Hexagonal Ti3AsSe3 from first principles

The starting structure is a guess, made by putting other elements into another crystal's structure, and relaxing or resizing it with learned potentials.

Method
We optimised the atoms and lattice with plane-wave r2SCAN in our DFT code, keeping the symmetry. We then ran the hybrid HSE06 (our DFT code) on the result. For comparison we relaxed it with PBEsol (our DFT code) and the machine-learned potential PET-OMat-S.

Computing times, on virtual CPUs of a shared AMD EPYC server
Method | k-points | One run
r2SCAN (our DFT code) | 4×4×10 | 93 s on 1 CPU
r2SCAN (VASP) | 4×4×10 | not given
PBEsol (our DFT code) | 4×4×10 | 64 s on 1 CPU
rMS-RPBEl (VASP) | 4×4×10 | not given
r2SCAN+SOC (our DFT code) | 4×4×10 | 69 s on 4 CPUs
HSE06 (our DFT code) | 4×4×10 | 66 s on 12 CPUs
HSEsol (our DFT code) | 4×4×10 | 64 s on 12 CPUs
PET-OMat-S | n/a | under 1 s on 1 CPU
One run is the wall time to compute the 14-atom cell from scratch, at fixed geometry with those k-points, plus any analysis of its bands, orbitals and charges, which differs between methods.

HSE06 tends to make a metal's bands too wide and its moments too large, so a GGA is often nearer to measurement. The density of states is a broadened average over interpolated bands, and can be 20% or more from the value at the Fermi level itself.

Structure
The crystal is hexagonal, P63/m (No. 176), with a = 9.925 Å, c = 3.579 Å. Its sites are Ti 6h (0.4905, 0.1356, 1/4); As 2c (1/3, 2/3, 1/4); Se 6h (0.3544, 0.3056, 1/4).

Properties
Property | r2SCAN | HSE06 | PBEsol | PET-OMat-S
Formation energy (eV/atom) | −1.284 | n/a | −1.180 | −1.128
Volume per atom (Å³) | 21.81 | n/a | 20.93 | 22.00
Bulk modulus (GPa) | n/a | n/a | 67 | 59
Density of states within 0.4 eV of E_F (states/eV per atom) | 0.67 | 0.49 | 0.65 | n/a
Shear modulus (GPa) | n/a | n/a | 43 | 40
Debye temperature from elasticity (K) | n/a | n/a | 347 | 337
Highest phonon at Γ (cm⁻¹) | n/a | n/a | 324 | 306

It has no band gap in r2SCAN, and the states at the Fermi level are mainly Ti d. It has none in HSE06 or HSEsol either.

Stability
At 0 K, PBEsol finds no imaginary vibration at the zone centre.